Relaxed surfaces of CsAlSi (P4/nmm)

Miller indices refer to the conventional cell with roughly a = 4.4 Å, c = 9.8 Å. A slab's termination, or an adsorbate's site, needn't be the most stable one. Unless it was free, the lattice is the bulk crystal's, which may come from another functional.

A (001) slab with H added as an adsorbate (4 Al, 4 Cs, 1 H and 4 Si atoms), relaxed in r2SCAN with the first 8 atoms held:
13
Lattice="4.3124 4.3124 0 -4.3124 4.3124 0 0 0 22.8674" pbc="T T F"
Cs -1.078 3.234 6.882
Cs 3.234 3.234 6.882
Si 1.078 1.078 8.746
Si 1.078 5.391 8.746
Al -1.078 1.078 10.184
Al -3.234 3.234 10.184
Al 1.078 3.234 10.184
Al -1.078 5.391 10.184
Si 3.234 3.234 11.523
Si -1.078 3.234 11.602
Cs 1.078 1.078 13.792
Cs 1.078 5.39 13.792
H 3.235 3.234 14.632

A (001) slab with H added as an adsorbate (4 Al, 4 Cs, 1 H and 4 Si atoms), relaxed in r2SCAN with the first 8 atoms held:
13
Lattice="4.3124 4.3124 0 -4.3124 4.3124 0 0 0 22.8674" pbc="T T F"
Cs -1.078 3.234 6.882
Cs 3.234 3.234 6.882
Si 1.078 1.078 8.746
Si 1.078 5.391 8.746
Al -1.078 1.078 10.184
Al -3.234 3.234 10.184
Al 1.078 3.234 10.184
Al -1.078 5.391 10.184
Si -1.083 3.234 11.573
Si -1.073 7.547 11.573
Cs 1.078 1.176 13.899
Cs 1.078 5.293 13.899
H -3.234 3.234 15.416

A (001) slab with H added as an adsorbate (4 Al, 4 Cs, 1 H and 4 Si atoms), relaxed in r2SCAN with the first 8 atoms held:
13
Lattice="4.3124 4.3124 0 -4.3124 4.3124 0 0 0 22.8674" pbc="T T F"
Cs -1.078 3.234 6.882
Cs 3.234 3.234 6.882
Si 1.078 1.078 8.746
Si 1.078 5.391 8.746
Al -1.078 1.078 10.184
Al -3.234 3.234 10.184
Al 1.078 3.234 10.184
Al -1.078 5.391 10.184
Si -1.078 3.234 11.504
Si 3.235 3.234 11.624
H -1.08 3.233 13.061
Cs 1.078 1.078 13.444
Cs 1.079 5.39 13.444

A (001) slab with OH added as an adsorbate (4 Al, 4 Cs, 1 H, 1 O and 4 Si atoms), relaxed in r2SCAN with the first 8 atoms held:
14
Lattice="4.3124 4.3124 0 -4.3124 4.3124 0 0 0 22.8674" pbc="T T F"
Cs -1.078 3.234 6.882
Cs 3.234 3.234 6.882
Si 1.078 1.078 8.746
Si 1.078 5.391 8.746
Al -1.078 1.078 10.184
Al -3.234 3.234 10.184
Al 1.078 3.234 10.184
Al -1.078 5.391 10.184
Si 3.234 3.234 11.516
Si -1.078 3.233 11.61
Cs 1.074 1.078 13.979
Cs 1.072 5.393 13.978
O -1.079 7.531 15.012
H -1.084 7.529 15.977

A (001) slab with OH added as an adsorbate (4 Al, 4 Cs, 1 H, 1 O and 4 Si atoms), relaxed in r2SCAN with the first 8 atoms held:
14
Lattice="4.3124 4.3124 0 -4.3124 4.3124 0 0 0 22.8674" pbc="T T F"
Cs -1.078 3.234 6.882
Cs 3.234 3.234 6.882
Si 1.078 1.078 8.746
Si 1.078 5.391 8.746
Al -1.078 1.078 10.184
Al -3.234 3.234 10.184
Al 1.078 3.234 10.184
Al -1.078 5.391 10.184
Si -1.078 3.235 11.57
Si 3.234 3.234 11.57
Cs 1.077 1.078 13.975
Cs 1.079 5.391 13.978
O -1.077 1.078 15.593
H -1.074 1.078 16.554

A (001) slab (4 Al, 4 Cs and 4 Si atoms), relaxed in r2SCAN with the first 8 atoms held:
12
Lattice="4.3124 4.3124 0 -4.3124 4.3124 0 0 0 22.8674" pbc="T T F"
Cs -1.078 3.234 6.882
Cs 3.234 3.234 6.882
Si 1.078 1.078 8.746
Si 1.078 5.391 8.746
Al -1.078 1.078 10.184
Al -3.234 3.234 10.184
Al 1.078 3.234 10.184
Al -1.078 5.391 10.184
Si -1.078 3.234 11.626
Si 3.234 3.234 11.626
Cs 1.078 1.078 13.491
Cs 1.078 5.39 13.491
